Relaxed structures: EuMgBi2

In EuMgBi2, a fraction x of the Eu atoms was replaced by Sr. Every composition used one cell of 16 atoms with 4 of these sites, and the atoms and the lattice relaxed.

EuMgBi2 (Fmmm), spin-polarized, relaxed in PBEsol:
{"group": "Fmmm", "cell": {"a": 6.471, "b": 6.472, "c": 21.94}, "sites": [["Bi", "8e", 0.25, 0.25, 0], ["Bi", "8i", 0, 0, 0.3388], ["Eu", "8i", 0, 0, 0.1125], ["Mg", "8f", 0.25, 0.25, 0.25]]}

EuMgBi2 (Fmmm), spin-polarized, relaxed in r2SCAN:
{"group": "Fmmm", "cell": {"a": 6.516, "b": 6.518, "c": 23.18}, "sites": [["Bi", "8e", 0.25, 0.25, 0], ["Bi", "8i", 0, 0, 0.3313], ["Eu", "8i", 0, 0, 0.1099], ["Mg", "8f", 0.25, 0.25, 0.25]]}

EuMgBi2 (started in Fmmm), spin-polarized, relaxed in HSE06:
{"group": "I4/mmm", "cell": {"a": 4.605, "c": 23.523}, "sites": [["Bi", "4c", 0, 0.5, 0], ["Bi", "4e", 0, 0, 0.3299], ["Eu", "4e", 0, 0, 0.1114], ["Mg", "4d", 0, 0.5, 0.25]]}

SrEu3Mg4Bi8 (Amm2), spin-polarized, relaxed in r2SCAN:
{"group": "Amm2", "cell": {"a": 6.527, "b": 6.526, "c": 23.398}, "sites": [["Bi", "2a", 0, 0, 0.3314], ["Bi", "2a", 0, 0, 0.6708], ["Bi", "2b", 0.5, 0, 0.1709], ["Bi", "2b", 0.5, 0, 0.8313], ["Bi", "8f", 0.2522, 0.2479, 0.4984], ["Eu", "2a", 0, 0, 0.8902], ["Eu", "2b", 0.5, 0, 0.3892], ["Eu", "2b", 0.5, 0, 0.6088], ["Mg", "8f", 0.25, 0.2498, 0.7509], ["Sr", "2a", 0, 0, 0.1101]]}

SrEu3Mg4Bi8 (Amm2), spin-polarized, relaxed in HSE06:
{"group": "Amm2", "cell": {"a": 6.518, "b": 6.518, "c": 23.649}, "sites": [["Bi", "2a", 0, 0, 0.3298], ["Bi", "2a", 0, 0, 0.6714], ["Bi", "2b", 0.5, 0, 0.1714], ["Bi", "2b", 0.5, 0, 0.8298], ["Bi", "8f", 0.2525, 0.2475, 0.4991], ["Eu", "2a", 0, 0, 0.8891], ["Eu", "2b", 0.5, 0, 0.3881], ["Eu", "2b", 0.5, 0, 0.6109], ["Mg", "8f", 0.25, 0.2499, 0.7506], ["Sr", "2a", 0, 0, 0.1107]]}

SrEuMg2Bi4 (Cmcm), spin-polarized, relaxed in r2SCAN:
{"group": "Cmcm", "cell": {"a": 6.534, "b": 23.624, "c": 6.536}, "sites": [["Bi", "4c", 0, 0.0792, 0.25], ["Bi", "4c", 0, 0.4208, 0.25], ["Bi", "8d", 0.25, 0.25, 0], ["Eu", "4c", 0, 0.1413, 0.75], ["Mg", "8e", 0.2497, 0, 0], ["Sr", "4c", 0, 0.3613, 0.75]]}

SrEuMg2Bi4 (Cmcm), spin-polarized, relaxed in HSE06:
{"group": "Cmcm", "cell": {"a": 6.523, "b": 23.764, "c": 6.523}, "sites": [["Bi", "4c", 0, 0.0787, 0.25], ["Bi", "4c", 0, 0.4212, 0.25], ["Bi", "8d", 0.25, 0.25, 0], ["Eu", "4c", 0, 0.3605, 0.75], ["Mg", "8e", 0.2497, 0.5, 0], ["Sr", "4c", 0, 0.1386, 0.75]]}

Sr3EuMg4Bi8 (Amm2), spin-polarized, relaxed in r2SCAN:
{"group": "Amm2", "cell": {"a": 6.543, "b": 6.543, "c": 23.818}, "sites": [["Bi", "2a", 0, 0, 0.3292], ["Bi", "2a", 0, 0, 0.6728], ["Bi", "2b", 0.5, 0, 0.1727], ["Bi", "2b", 0.5, 0, 0.8293], ["Bi", "8f", 0.2471, 0.2471, 0.9985], ["Eu", "2a", 0, 0, 0.8901], ["Mg", "8f", 0.2501, 0.2499, 0.7508], ["Sr", "2a", 0, 0, 0.1106], ["Sr", "2b", 0.5, 0, 0.3888], ["Sr", "2b", 0.5, 0, 0.6092]]}

Sr3EuMg4Bi8 (Amm2), spin-polarized, relaxed in HSE06:
{"group": "Amm2", "cell": {"a": 6.529, "b": 6.529, "c": 23.857}, "sites": [["Bi", "2a", 0, 0, 0.3288], ["Bi", "2a", 0, 0, 0.6723], ["Bi", "2b", 0.5, 0, 0.1723], ["Bi", "2b", 0.5, 0, 0.8289], ["Bi", "8f", 0.2472, 0.2473, 0.9992], ["Eu", "2a", 0, 0, 0.8887], ["Mg", "8f", 0.25, 0.2499, 0.7506], ["Sr", "2a", 0, 0, 0.1112], ["Sr", "2b", 0.5, 0, 0.389], ["Sr", "2b", 0.5, 0, 0.61]]}

SrMgBi2 (I4/mmm), relaxed in PBEsol:
{"group": "I4/mmm", "cell": {"a": 4.597, "c": 23.361}, "sites": [["Bi", "4c", 0, 0.5, 0], ["Bi", "4e", 0, 0, 0.3311], ["Mg", "4d", 0, 0.5, 0.25], ["Sr", "4e", 0, 0, 0.1122]]}

SrMgBi2 (started in I4/mmm), relaxed in r2SCAN:
{"group": "Fmmm", "cell": {"a": 6.549, "b": 6.551, "c": 24.043}, "sites": [["Bi", "8e", 0.25, 0.25, 0], ["Bi", "8i", 0, 0, 0.3273], ["Mg", "8f", 0.25, 0.25, 0.25], ["Sr", "8i", 0, 0, 0.1104]]}

SrMgBi2 (I4/mmm), relaxed in HSE06:
{"group": "I4/mmm", "cell": {"a": 4.62, "c": 23.972}, "sites": [["Bi", "4c", 0, 0.5, 0], ["Bi", "4e", 0, 0, 0.3278], ["Mg", "4d", 0, 0.5, 0.25], ["Sr", "4e", 0, 0, 0.1107]]}
